Relaxed structures from a DFT study of one H2 molecule in amorphous SiOₓ with x = 1.5 (modelled as Si44O66)

They can include metastable forms, forms that only their symmetry keeps from distorting, and reference structures, such as a clean host or a free molecule. Many lattices were held, and may come from another functional. Learned potentials proposed many of the starting structures, and made any amorphous part.

A cell of the film with one added H2 (2 H, 66 O and 44 Si atoms), relaxed in r2SCAN+rVV10:
112
Lattice="11.9118 0.0779 0.0449 0.0777 11.8658 0.1888 0.0449 0.1892 12.0088" pbc="T T T"
O 3.488 1.685 0.135
Si 9.976 3.265 0.237
O 10.401 9.296 0.201
O 1.754 11.547 0.223
O 6.234 8.852 0.268
O 6.102 1.247 0.403
O 8.861 4.403 0.637
O 2.954 5.17 0.63
O 1.735 7.489 0.73
O 5.023 3.609 0.889
Si 7.295 9.9 1.015
Si 8.604 5.94 1.095
O 9.978 6.84 1.177
Si 6.384 0.066 1.496
Si 10.614 8.326 1.522
Si 1.939 10.649 1.577
Si 3.915 4.462 1.708
Si 1.039 8.476 1.817
O 3.565 10.439 1.765
O 0.684 2.757 1.939
Si 10.981 2.641 2.189
O 7.863 6.008 2.542
O 7.485 0.625 2.593
O 4.695 5.536 2.621
O 3.047 3.581 2.744
O 9.78 8.976 2.779
Si 4.572 11.232 2.791
O 10.746 1.201 2.923
O 1.437 11.525 2.867
Si 8.155 9.163 3.097
O 3.749 0.686 3.192
Si 1.689 2.865 3.229
O 10.499 3.836 3.21
O 1.6 8.133 3.323
Si 2.182 0.651 3.719
Si 7.564 7.032 3.785
O 4.855 10.222 4.052
Si 4.755 5.934 4.189
Si 8.071 11.947 4.249
O 6.032 6.92 4.308
O 7.935 10.315 4.253
Si 10.188 0.745 4.405
O 0.933 3.751 4.387
Si 11.26 4.202 4.619
O 3.366 6.631 4.626
Si 2.46 7.977 4.701
O 11.091 5.792 4.83
O 8.545 6.613 5.013
O 7.068 0.798 5.217
O 4.986 4.681 5.168
Si 3.934 9.709 5.313
O 11.206 11.439 5.254
Si 10.013 6.68 5.648
O 8.453 3.031 5.74
O 10.625 8.186 5.678
Si 10.059 2.631 5.817
O 3.844 2.455 5.936
O 1.383 7.879 5.927
Si 2.419 11.453 5.982
Si 7.075 2.211 6.067
Si 5.127 3.442 6.181
O 5.009 9.15 6.422
Si 0.201 10.858 6.487
Si 11.928 8.609 6.59
Si 3.093 1.417 6.946
O 9.948 6.121 7.171
O 10.467 2.216 7.342
O 1.869 2.242 7.648
O 7.03 1.884 7.659
O 5.125 3.911 7.754
O 11.554 11.646 7.903
Si 5.391 9.083 7.99
O 4.189 1.022 8.095
O 11.658 7.928 8.059
O 8.896 0.221 8.154
Si 10.404 0.865 8.239
O 6.985 9.282 8.292
Si 10.386 6.991 8.474
O 4.891 7.68 8.623
O 4.549 10.267 8.706
Si 7.571 0.928 8.819
O 9.13 7.89 8.898
Si 1.803 2.922 9.118
O 0.54 3.913 9.205
Si 4.7 3.975 9.311
Si 4.799 11.742 9.296
O 3.093 3.856 9.396
Si 8.01 8.868 9.518
H 1.992 9.753 9.499
O 6.403 11.886 9.514
H 1.291 10.003 9.564
O 10.772 5.995 9.667
O 10.692 1.33 9.764
O 5.171 5.396 9.893
O 8.111 1.746 10.11
Si 4.894 6.973 10.1
O 1.771 1.71 10.195
O 8.826 10.142 10.175
Si 11.907 5.068 10.331
O 5.295 2.858 10.357
O 3.925 11.847 10.643
O 3.444 7.207 10.785
Si 9.527 1.567 10.902
O 1.165 5.93 10.854
Si 2.691 0.849 11.201
Si 6.738 7.86 11.217
O 11.25 4.237 11.531
Si 9.213 10.454 11.739
Si 2.342 6.539 11.758
Si 5.027 2.501 11.932
O 9.608 12.03 11.94
O 7.658 6.762 11.994

A cell of the film with one added H2 (2 H, 66 O and 44 Si atoms), relaxed in r2SCAN+rVV10:
112
Lattice="11.9118 0.0779 0.0449 0.0777 11.8658 0.1888 0.0449 0.1892 12.0088" pbc="T T T"
O 3.493 1.674 0.134
Si 9.971 3.264 0.24
O 10.398 9.292 0.198
O 1.757 11.535 0.221
O 6.234 8.848 0.268
O 6.107 1.239 0.4
O 8.854 4.398 0.643
O 2.965 5.169 0.633
O 1.733 7.481 0.73
O 5.026 3.597 0.895
Si 7.295 9.894 1.018
Si 8.6 5.937 1.098
O 9.974 6.837 1.177
Si 10.611 8.323 1.52
Si 1.94 10.643 1.579
Si 3.922 4.457 1.712
Si 6.463 11.926 1.685
Si 1.036 8.473 1.812
O 3.565 10.431 1.772
O 0.682 2.759 1.939
Si 10.98 2.642 2.191
O 7.862 6.008 2.545
O 7.485 0.622 2.593
O 4.708 5.526 2.625
O 3.047 3.582 2.747
O 9.782 8.974 2.778
Si 4.574 11.231 2.791
O 10.746 1.202 2.925
O 1.435 11.523 2.865
Si 8.157 9.161 3.101
O 3.748 0.685 3.189
Si 1.689 2.863 3.229
O 10.5 3.838 3.213
O 1.595 8.135 3.32
Si 2.181 0.649 3.716
Si 7.567 7.03 3.79
O 4.864 10.227 4.054
Si 4.758 5.934 4.19
O 6.036 6.918 4.314
O 7.938 10.315 4.254
Si 8.07 11.948 4.25
Si 10.186 0.748 4.407
O 0.933 3.746 4.391
Si 11.26 4.201 4.623
O 3.367 6.639 4.607
Si 2.462 7.984 4.692
O 11.098 5.791 4.834
O 8.55 6.608 5.016
O 7.065 0.801 5.215
O 4.978 4.686 5.179
Si 3.939 9.709 5.31
O 11.204 11.445 5.257
Si 10.019 6.68 5.649
O 8.451 3.033 5.745
O 10.625 8.188 5.678
Si 10.056 2.632 5.821
O 3.838 2.459 5.939
O 1.387 7.896 5.92
Si 2.421 11.452 5.979
Si 7.072 2.213 6.069
Si 5.122 3.444 6.187
O 5.01 9.142 6.419
Si 0.201 10.862 6.487
H 2.05 4.941 6.63
Si 11.929 8.615 6.586
Si 3.093 1.413 6.947
H 2.179 5.424 7.184
O 9.953 6.125 7.174
O 10.468 2.214 7.343
O 7.03 1.88 7.659
O 1.868 2.23 7.657
O 5.122 3.907 7.761
O 11.563 11.647 7.908
Si 5.389 9.075 7.987
O 4.195 1.016 8.091
O 11.668 7.932 8.057
O 8.899 0.217 8.152
Si 10.406 0.862 8.241
O 6.984 9.272 8.29
Si 10.396 6.995 8.476
O 4.89 7.67 8.619
O 4.547 10.26 8.701
Si 7.571 0.921 8.818
O 9.141 7.895 8.9
Si 1.802 2.912 9.125
O 0.536 3.899 9.216
Si 4.7 3.969 9.318
Si 4.8 11.733 9.291
O 3.094 3.84 9.413
Si 8.011 8.865 9.518
O 6.404 11.877 9.51
O 10.784 5.998 9.667
O 10.69 1.328 9.767
O 5.167 5.392 9.9
O 8.108 1.738 10.111
Si 4.893 6.97 10.099
O 1.766 1.7 10.201
O 8.818 10.143 10.176
Si 11.909 5.062 10.335
O 5.301 2.853 10.36
O 3.922 11.838 10.636
O 3.444 7.207 10.785
Si 9.524 1.564 10.904
O 1.173 5.917 10.856
Si 2.692 0.841 11.201
Si 6.738 7.856 11.216
O 11.243 4.241 11.537
Si 9.21 10.452 11.74
Si 2.347 6.533 11.761
Si 5.031 2.492 11.934
O 9.606 12.027 11.943
O 7.653 6.756 11.995

A cell of the film with one added H2 (2 H, 66 O and 44 Si atoms), relaxed in r2SCAN+rVV10:
112
Lattice="11.9118 0.0779 0.0449 0.0777 11.8658 0.1888 0.0449 0.1892 12.0088" pbc="T T T"
O 3.485 1.681 0.133
Si 9.967 3.26 0.234
O 10.395 9.279 0.197
O 1.75 11.54 0.218
O 6.236 8.847 0.27
O 6.098 1.238 0.4
O 8.849 4.395 0.639
O 2.969 5.176 0.64
O 1.727 7.482 0.733
O 5.026 3.598 0.897
Si 7.296 9.896 1.019
Si 8.598 5.933 1.099
O 9.974 6.83 1.182
Si 10.61 8.317 1.523
Si 1.933 10.645 1.576
Si 3.923 4.458 1.716
Si 6.458 11.926 1.685
Si 1.033 8.472 1.818
O 3.558 10.431 1.766
O 0.682 2.767 1.936
Si 10.979 2.65 2.186
O 7.858 6.006 2.545
O 7.475 0.625 2.596
O 4.709 5.527 2.631
O 3.047 3.581 2.749
O 9.779 8.972 2.779
Si 4.568 11.227 2.788
O 10.744 1.21 2.92
O 1.431 11.525 2.862
Si 8.155 9.162 3.102
O 3.745 0.682 3.185
Si 1.687 2.866 3.228
O 10.498 3.845 3.209
O 1.598 8.131 3.323
Si 2.178 0.65 3.713
Si 7.566 7.031 3.791
O 4.857 10.221 4.051
Si 4.76 5.934 4.197
O 6.035 6.923 4.316
O 7.939 10.317 4.255
Si 8.069 11.95 4.251
Si 10.184 0.754 4.401
O 0.93 3.747 4.389
Si 11.258 4.205 4.62
O 3.366 6.631 4.623
Si 2.461 7.977 4.698
O 11.097 5.795 4.831
O 8.549 6.608 5.017
O 7.071 0.8 5.222
O 4.991 4.686 5.181
Si 3.934 9.707 5.311
O 11.204 11.452 5.251
Si 10.019 6.684 5.648
O 8.449 3.038 5.75
O 10.624 8.192 5.671
Si 10.054 2.636 5.818
O 3.84 2.464 5.939
O 1.383 7.882 5.925
Si 2.42 11.454 5.975
Si 7.075 2.212 6.076
Si 5.128 3.444 6.189
O 5.007 9.144 6.42
Si 0.201 10.867 6.48
Si 11.927 8.619 6.581
Si 3.09 1.418 6.942
O 9.961 6.131 7.175
O 10.465 2.213 7.341
O 1.861 2.234 7.648
O 7.034 1.883 7.667
O 5.13 3.913 7.761
O 11.56 11.646 7.903
Si 5.383 9.079 7.989
O 8.896 0.215 8.15
O 4.188 1.021 8.089
O 11.66 7.954 8.057
Si 10.403 0.861 8.238
O 6.976 9.279 8.295
Si 10.395 7.008 8.476
O 4.886 7.674 8.623
O 4.535 10.263 8.698
Si 7.568 0.914 8.821
H 8.154 4.646 8.874
O 9.132 7.899 8.895
Si 1.796 2.918 9.116
O 0.535 3.913 9.201
Si 4.697 3.973 9.316
Si 4.791 11.736 9.288
O 3.091 3.844 9.391
Si 8.006 8.867 9.519
O 6.395 11.873 9.504
H 7.973 4.7 9.596
O 10.796 6.022 9.669
O 10.685 1.329 9.763
O 5.151 5.395 9.907
O 8.102 1.713 10.125
Si 4.887 6.974 10.104
O 1.759 1.71 10.197
O 8.814 10.144 10.179
Si 11.909 5.068 10.33
O 5.295 2.857 10.361
O 3.913 11.845 10.633
O 3.44 7.215 10.792
Si 9.525 1.554 10.907
O 1.176 5.907 10.867
Si 2.684 0.848 11.199
Si 6.737 7.855 11.217
O 11.23 4.238 11.518
Si 9.213 10.447 11.742
Si 2.347 6.535 11.766
Si 5.025 2.495 11.934
O 9.622 12.018 11.948
O 7.653 6.753 11.994

A cell of the film with one added H2 (2 H, 66 O and 44 Si atoms), relaxed in r2SCAN+rVV10:
112
Lattice="11.9118 0.0779 0.0449 0.0777 11.8658 0.1888 0.0449 0.1892 12.0088" pbc="T T T"
O 3.484 1.677 0.137
Si 9.968 3.261 0.244
O 10.39 9.296 0.2
O 1.747 11.543 0.22
O 6.227 8.838 0.275
O 6.098 1.252 0.414
O 8.857 4.402 0.647
O 2.935 5.173 0.649
O 1.728 7.497 0.724
O 5.009 3.614 0.879
Si 7.284 9.89 1.019
Si 8.604 5.943 1.093
O 9.979 6.839 1.176
Si 10.608 8.328 1.521
Si 1.932 10.651 1.579
Si 3.909 4.462 1.713
Si 6.454 11.922 1.681
Si 1.032 8.48 1.815
O 3.558 10.44 1.769
O 0.68 2.763 1.944
Si 10.978 2.645 2.196
O 7.861 6.022 2.538
O 7.495 0.594 2.581
O 4.694 5.532 2.625
O 3.05 3.574 2.75
O 9.774 8.975 2.779
Si 4.566 11.231 2.794
O 10.745 1.206 2.932
O 1.43 11.529 2.867
H 6.822 3.023 3.073
Si 8.151 9.165 3.105
O 3.744 0.685 3.196
Si 1.687 2.865 3.234
H 7.223 3.631 3.235
O 10.496 3.838 3.22
O 1.592 8.134 3.32
Si 2.177 0.651 3.722
Si 7.56 7.036 3.789
O 4.851 10.22 4.054
Si 4.75 5.934 4.192
Si 8.072 11.945 4.249
O 6.029 6.918 4.31
O 7.937 10.312 4.267
Si 10.185 0.749 4.412
O 0.933 3.754 4.391
Si 11.26 4.201 4.629
O 3.359 6.635 4.62
Si 2.453 7.978 4.697
O 11.089 5.79 4.841
O 8.541 6.605 5.013
O 7.067 0.811 5.204
O 4.973 4.689 5.183
Si 3.928 9.707 5.314
O 11.2 11.443 5.263
Si 10.007 6.678 5.653
O 10.616 8.185 5.679
Si 10.064 2.63 5.832
O 8.462 3.035 5.773
O 3.846 2.451 5.934
O 1.375 7.878 5.923
Si 2.415 11.453 5.984
Si 7.076 2.218 6.067
Si 5.126 3.443 6.184
O 5.001 9.142 6.422
Si 0.197 10.857 6.493
Si 11.921 8.608 6.589
Si 3.093 1.418 6.946
O 9.939 6.124 7.178
O 10.485 2.207 7.351
O 1.872 2.247 7.649
O 7.019 1.871 7.655
O 5.119 3.904 7.758
O 11.558 11.634 7.918
Si 5.381 9.078 7.99
O 4.187 1.019 8.096
O 11.657 7.929 8.061
O 8.896 0.221 8.153
Si 10.406 0.857 8.248
O 6.976 9.278 8.291
Si 10.382 6.994 8.479
O 4.885 7.674 8.625
O 4.54 10.264 8.703
Si 7.566 0.921 8.818
O 9.13 7.897 8.903
Si 1.801 2.923 9.12
O 0.535 3.912 9.208
Si 4.697 3.971 9.315
Si 4.794 11.737 9.295
O 3.09 3.857 9.404
Si 8.002 8.869 9.519
O 6.398 11.878 9.515
O 10.768 5.997 9.67
O 10.684 1.323 9.775
O 5.174 5.39 9.896
O 8.103 1.742 10.109
Si 4.89 6.965 10.102
O 1.767 1.71 10.195
O 8.81 10.147 10.178
Si 11.9 5.065 10.335
O 5.29 2.849 10.357
O 3.916 11.842 10.64
O 3.441 7.193 10.789
Si 9.515 1.563 10.908
O 1.156 5.925 10.862
Si 2.685 0.846 11.201
Si 6.733 7.854 11.216
O 11.238 4.233 11.53
Si 9.2 10.452 11.742
Si 2.334 6.537 11.764
Si 5.021 2.498 11.934
O 9.591 12.028 11.949
O 7.662 6.759 11.986

A cell of the film with one added H2 (2 H, 66 O and 44 Si atoms), relaxed in r2SCAN+rVV10:
112
Lattice="11.9118 0.0779 0.0449 0.0777 11.8658 0.1888 0.0449 0.1892 12.0088" pbc="T T T"
O 3.44 1.652 0.142
O 10.332 9.275 0.207
O 1.699 11.518 0.232
Si 9.907 3.245 0.257
O 6.171 8.828 0.288
O 6.054 1.226 0.415
O 2.899 5.152 0.642
O 8.791 4.381 0.659
O 1.684 7.474 0.74
O 4.963 3.582 0.9
Si 7.231 9.878 1.034
Si 8.537 5.922 1.106
O 9.912 6.821 1.186
Si 10.549 8.307 1.528
Si 1.879 10.629 1.593
Si 3.858 4.439 1.719
Si 6.404 11.912 1.701
Si 0.975 8.459 1.821
O 3.504 10.419 1.787
O 0.617 2.745 1.954
Si 10.915 2.627 2.209
O 7.427 0.605 2.608
O 4.645 5.507 2.633
O 7.795 5.996 2.551
O 2.984 3.563 2.754
O 9.722 8.957 2.788
Si 4.512 11.219 2.806
O 10.687 1.187 2.946
O 1.374 11.511 2.878
Si 8.098 9.147 3.114
O 3.686 0.672 3.205
Si 1.626 2.849 3.242
O 10.436 3.822 3.232
O 1.527 8.122 3.331
Si 2.119 0.635 3.732
Si 7.501 7.017 3.797
O 4.802 10.213 4.069
Si 4.694 5.918 4.198
O 5.969 6.905 4.319
O 7.881 10.3 4.269
Si 8.012 11.933 4.266
Si 10.128 0.731 4.426
O 0.872 3.736 4.402
Si 11.199 4.186 4.639
O 3.303 6.624 4.612
Si 2.398 7.968 4.7
O 11.029 5.775 4.855
O 8.482 6.593 5.024
O 7.007 0.788 5.229
O 4.915 4.673 5.19
Si 3.875 9.693 5.322
O 11.143 11.425 5.277
Si 9.947 6.665 5.664
O 10.56 8.171 5.69
Si 10.004 2.614 5.842
O 8.399 3.015 5.774
O 3.791 2.434 5.947
O 1.323 7.873 5.93
Si 2.359 11.436 5.994
Si 7.016 2.198 6.086
Si 5.067 3.431 6.197
O 4.947 9.121 6.428
Si 0.142 10.841 6.506
Si 11.866 8.593 6.599
H 1.995 4.833 6.732
Si 3.041 1.397 6.96
H 2.11 5.484 7.077
O 9.872 6.113 7.189
O 10.426 2.197 7.363
O 6.963 1.859 7.675
O 1.825 2.229 7.667
O 5.058 3.89 7.772
O 11.505 11.624 7.929
Si 5.332 9.052 7.995
O 4.138 0.993 8.105
O 11.607 7.902 8.066
O 8.843 0.206 8.161
Si 10.352 0.845 8.259
O 6.928 9.249 8.297
Si 10.329 6.974 8.491
O 4.834 7.646 8.626
O 4.492 10.236 8.712
Si 7.513 0.902 8.831
O 9.087 7.883 8.932
Si 1.753 2.897 9.143
O 0.485 3.88 9.238
Si 4.647 3.952 9.332
Si 4.745 11.709 9.304
O 3.042 3.825 9.442
Si 7.949 8.852 9.533
O 6.348 11.853 9.522
O 10.717 5.967 9.673
O 10.63 1.308 9.787
O 5.121 5.373 9.913
O 8.049 1.721 10.123
Si 4.834 6.949 10.108
O 1.716 1.674 10.205
O 8.748 10.137 10.19
O 5.252 2.833 10.369
Si 11.846 5.042 10.351
O 3.868 11.81 10.65
O 3.38 7.178 10.785
Si 9.462 1.546 10.921
O 1.097 5.909 10.877
Si 2.639 0.817 11.211
Si 6.674 7.842 11.229
O 11.179 4.221 11.551
Si 2.284 6.518 11.77
Si 9.144 10.437 11.754
Si 4.977 2.475 11.943
O 7.594 6.739 12
O 9.54 12.011 11.963

A cell of the film with one added H2 (2 H, 66 O and 44 Si atoms), relaxed in r2SCAN+rVV10:
112
Lattice="11.9118 0.0779 0.0449 0.0777 11.8658 0.1888 0.0449 0.1892 12.0088" pbc="T T T"
O 3.532 1.671 0.101
Si 10.013 3.252 0.201
O 6.288 8.835 0.242
O 6.146 1.226 0.366
O 8.899 4.385 0.616
O 3.022 5.166 0.607
O 1.77 7.467 0.705
O 5.075 3.586 0.869
Si 7.345 9.887 0.989
Si 8.645 5.924 1.069
O 10.02 6.823 1.153
Si 10.657 8.309 1.493
Si 1.982 10.636 1.544
Si 3.973 4.449 1.686
O 3.607 10.422 1.735
Si 6.506 11.917 1.653
Si 1.08 8.462 1.787
O 0.735 2.757 1.906
Si 11.031 2.641 2.15
O 7.9 6.002 2.513
O 7.522 0.617 2.565
O 4.76 5.518 2.6
O 3.097 3.575 2.722
O 9.828 8.966 2.749
Si 4.617 11.218 2.756
O 1.48 11.517 2.83
O 10.792 1.202 2.885
Si 8.204 9.155 3.072
O 3.794 0.674 3.153
Si 1.738 2.857 3.201
O 10.549 3.835 3.174
O 1.646 8.125 3.292
Si 2.228 0.641 3.682
Si 7.612 7.025 3.76
O 4.905 10.212 4.019
Si 4.808 5.926 4.165
O 7.986 10.31 4.225
Si 8.117 11.943 4.219
O 6.081 6.917 4.286
Si 10.233 0.747 4.366
O 0.978 3.737 4.361
Si 11.306 4.195 4.586
O 3.413 6.621 4.59
Si 2.51 7.968 4.667
O 11.144 5.786 4.798
O 8.597 6.6 4.984
O 7.118 0.792 5.191
O 5.04 4.679 5.151
O 11.254 11.446 5.216
Si 3.984 9.698 5.279
Si 10.067 6.675 5.615
O 10.674 8.182 5.636
O 8.496 3.03 5.716
Si 10.101 2.628 5.785
O 3.887 2.46 5.912
O 1.432 7.874 5.894
Si 2.471 11.445 5.944
Si 7.122 2.204 6.045
Si 5.177 3.437 6.16
O 5.057 9.135 6.388
Si 0.25 10.86 6.446
Si 11.976 8.613 6.546
Si 3.138 1.41 6.911
O 10.011 6.123 7.143
O 10.508 2.205 7.309
O 7.085 1.874 7.636
O 1.906 2.221 7.616
O 5.182 3.908 7.732
O 11.608 11.64 7.868
O 11.708 7.951 8.023
Si 5.431 9.07 7.958
O 8.945 0.202 8.116
O 4.237 1.013 8.058
Si 10.45 0.852 8.204
O 7.024 9.272 8.265
Si 10.444 7.003 8.441
O 4.935 7.666 8.593
O 4.581 10.254 8.665
Si 7.617 0.901 8.788
O 9.181 7.892 8.861
Si 1.843 2.907 9.083
H 8.23 4.583 9.091
O 0.583 3.903 9.167
Si 4.745 3.965 9.286
Si 4.838 11.727 9.256
O 3.139 3.832 9.355
Si 8.055 8.859 9.487
O 6.442 11.863 9.471
O 10.85 6.019 9.634
O 10.732 1.321 9.73
H 8.023 4.803 9.774
O 5.193 5.387 9.88
O 8.15 1.699 10.092
Si 4.933 6.967 10.074
O 8.863 10.135 10.149
O 1.807 1.701 10.166
O 5.342 2.849 10.33
Si 11.958 5.06 10.295
O 3.961 11.836 10.601
O 1.229 5.892 10.834
O 3.488 7.212 10.764
Si 9.572 1.545 10.875
Si 2.732 0.838 11.167
Si 6.786 7.845 11.186
O 11.271 4.232 11.478
Si 2.396 6.525 11.736
Si 9.262 10.439 11.711
Si 5.073 2.485 11.903
O 9.672 12.01 11.917
O 7.704 6.74 11.957
O 10.489 9.46 12.176
O 1.843 11.72 12.196

A cell of the film (66 O and 44 Si atoms), relaxed in r2SCAN+rVV10:
110
Lattice="11.9118 0.0779 0.0449 0.0777 11.8658 0.1888 0.0449 0.1892 12.0088" pbc="T T T"
O 3.49 1.676 0.132
Si 9.971 3.262 0.242
O 10.393 9.287 0.203
O 1.752 11.54 0.216
O 6.233 8.849 0.276
O 6.104 1.248 0.408
O 8.857 4.4 0.639
O 2.947 5.17 0.634
O 1.728 7.49 0.719
O 5.017 3.607 0.887
Si 7.292 9.899 1.023
Si 8.6 5.937 1.096
O 9.976 6.834 1.184
Si 6.381 0.066 1.502
Si 10.61 8.321 1.526
Si 1.934 10.647 1.575
Si 3.91 4.46 1.708
Si 1.036 8.473 1.812
O 3.559 10.437 1.765
O 0.677 2.763 1.943
Si 10.975 2.646 2.196
O 7.853 6.008 2.539
O 7.475 0.625 2.606
O 4.691 5.533 2.622
O 3.044 3.577 2.744
O 9.778 8.973 2.783
Si 4.567 11.23 2.79
O 10.743 1.205 2.929
O 1.429 11.526 2.862
Si 8.154 9.162 3.104
O 3.741 0.683 3.191
Si 1.685 2.865 3.232
O 10.495 3.839 3.22
O 1.607 8.126 3.314
Si 2.175 0.649 3.717
Si 7.558 7.03 3.785
O 4.853 10.22 4.05
Si 4.753 5.93 4.19
O 6.026 6.921 4.307
O 7.936 10.313 4.261
Si 8.069 11.946 4.259
Si 10.186 0.747 4.411
O 0.932 3.754 4.391
Si 11.259 4.201 4.629
O 3.362 6.624 4.63
Si 2.459 7.972 4.696
O 11.087 5.79 4.843
O 8.539 6.605 5.012
O 7.073 0.796 5.232
O 4.991 4.677 5.167
Si 3.934 9.703 5.311
O 11.204 11.441 5.259
Si 10.004 6.68 5.653
O 10.613 8.187 5.678
Si 10.064 2.628 5.829
O 8.46 3.03 5.759
O 3.85 2.451 5.932
O 1.374 7.877 5.916
Si 2.418 11.449 5.98
Si 7.08 2.211 6.081
Si 5.131 3.44 6.182
O 5.01 9.142 6.418
Si 0.2 10.855 6.489
Si 11.922 8.607 6.584
Si 3.098 1.414 6.942
O 9.931 6.13 7.179
O 10.482 2.208 7.35
O 1.877 2.243 7.645
O 7.032 1.887 7.673
O 5.122 3.911 7.754
O 11.56 11.635 7.913
Si 5.392 9.077 7.987
O 4.195 1.017 8.09
O 11.661 7.926 8.055
O 8.899 0.22 8.153
Si 10.409 0.856 8.247
O 6.986 9.279 8.29
Si 10.385 6.995 8.479
O 4.897 7.672 8.62
O 4.546 10.261 8.699
Si 7.572 0.92 8.825
O 9.139 7.902 8.914
Si 1.806 2.92 9.117
O 0.539 3.906 9.205
Si 4.702 3.973 9.313
Si 4.799 11.734 9.291
O 3.095 3.854 9.399
Si 8.008 8.874 9.523
O 6.402 11.876 9.513
O 10.773 5.992 9.664
O 10.69 1.32 9.774
O 5.176 5.392 9.897
O 8.11 1.73 10.122
Si 4.895 6.969 10.1
O 1.772 1.706 10.191
O 8.814 10.153 10.183
Si 11.904 5.061 10.33
O 5.297 2.854 10.357
O 3.92 11.839 10.635
O 3.443 7.198 10.781
Si 9.527 1.559 10.913
O 1.163 5.921 10.853
Si 2.691 0.844 11.197
Si 6.736 7.861 11.22
O 11.242 4.234 11.529
Si 9.209 10.453 11.748
Si 2.339 6.535 11.755
Si 5.027 2.498 11.932
O 7.66 6.761 11.991
O 9.612 12.026 11.958

A cell of the film (66 O and 44 Si atoms), relaxed in r2SCAN+rVV10:
110
Lattice="12.0841 -0.2065 0.1246 -0.2069 12.0452 -0.0414 0.1246 -0.0413 11.9298" pbc="T T T"
Si 6.677 8.314 0.132
O 4.585 4.895 0.286
Si 9.585 11.235 0.483
Si 4.14 3.378 0.614
Si 3.231 8.51 0.719
O 10.565 3.906 0.904
O 2.605 3.384 1.127
Si 8.797 8.287 1.05
Si 0.728 7.145 1.183
O 9.376 9.802 1.201
O 1.164 5.593 1.256
O 9.776 0.363 1.603
O 1.952 8.101 1.64
O 5.126 2.911 1.818
Si 5.229 8.763 1.809
Si 1.686 4.31 2.094
O 11.538 7.197 2.247
Si 10.859 3.335 2.43
O 5.619 10.229 2.416
O 0.403 3.398 2.507
O 8.937 7.622 2.525
O 5.571 7.53 2.826
Si 10.016 1.217 2.948
Si 5.612 3.325 3.34
Si 10.284 7.114 3.287
O 3.591 11.701 3.312
O 5.89 4.958 3.477
Si 5.098 11.158 3.61
O 8.61 1.521 3.688
O 6.289 0.357 3.88
Si 5.257 6.401 3.922
O 10.918 0.315 3.952
Si 2.634 4.96 4.095
Si 10.224 4.955 4.09
O 3.642 6.272 4.059
Si 7.091 1.75 4.208
O 1.095 11.727 4.162
Si 2.783 0.233 4.485
O 2.775 1.843 4.458
O 10.662 8.093 4.519
Si 3.77 3.095 4.8
O 11.557 5.125 5.026
O 5.01 10.235 4.952
Si 11.742 11.773 4.994
O 9.017 4.569 5.151
O 5.875 6.916 5.311
Si 0.896 5 5.578
O 11.243 10.385 5.628
Si 10.748 8.874 5.927
O 3.135 11.809 5.909
O 0.075 0.989 6.113
O 0.808 3.526 6.255
Si 4.35 10.804 6.341
O 10.336 2.668 6.419
O 4.083 3.173 6.409
Si 7.183 2.232 6.538
Si 9.031 3.653 6.516
O 1.175 6.1 6.714
O 7.91 10.481 6.788
Si 11.82 2.218 6.88
Si 6.192 7.191 6.86
O 11.816 8.128 6.933
O 7.64 7.893 6.986
Si 8.735 9.091 7.115
O 5.519 11.667 7.07
O 2.372 8.374 7.162
O 7.92 0.988 7.364
Si 1.015 7.534 7.409
Si 5.12 2.861 7.638
O 6.298 5.755 7.575
O 5.021 8.051 7.593
Si 7.049 11.596 7.593
Si 3.74 9.061 7.693
O 9.225 4.537 7.872
O 11.954 2.079 8.477
O 4.434 1.798 8.678
Si 5.797 4.769 8.762
O 0.9 7.2 8.987
O 10.921 10.431 9.118
O 3.514 9.566 9.219
O 7.015 11.342 9.184
Si 9.61 9.396 9.256
Si 8.711 4.748 9.399
O 7.155 4.315 9.574
Si 0.446 1.68 9.741
O 4.772 5.594 9.729
O 8.83 6.337 9.695
O 2.058 1.933 9.87
Si 3.619 1.512 10.053
O 1.223 10.646 10.076
Si 0.003 6.721 10.243
Si 11.882 11.226 10.178
Si 9.971 7.343 10.3
Si 2.817 10.501 10.344
Si 7.845 10.481 10.271
O 3.7 -0.071 10.382
O 9.623 3.884 10.424
O 12.032 4.902 10.668
O 6.783 9.398 10.863
O 11.746 2.315 11.025
Si 11.023 3.749 11.241
O 4.321 2.365 11.25
Si 4.866 6.137 11.255
O 8.451 11.477 11.412
O 6.331 6.815 11.461
O 3.714 7.223 11.613
O 0.618 7.456 11.555
O 11.128 11.141 11.628
O 3.044 9.8 11.777
O 9.813 7.372 11.939
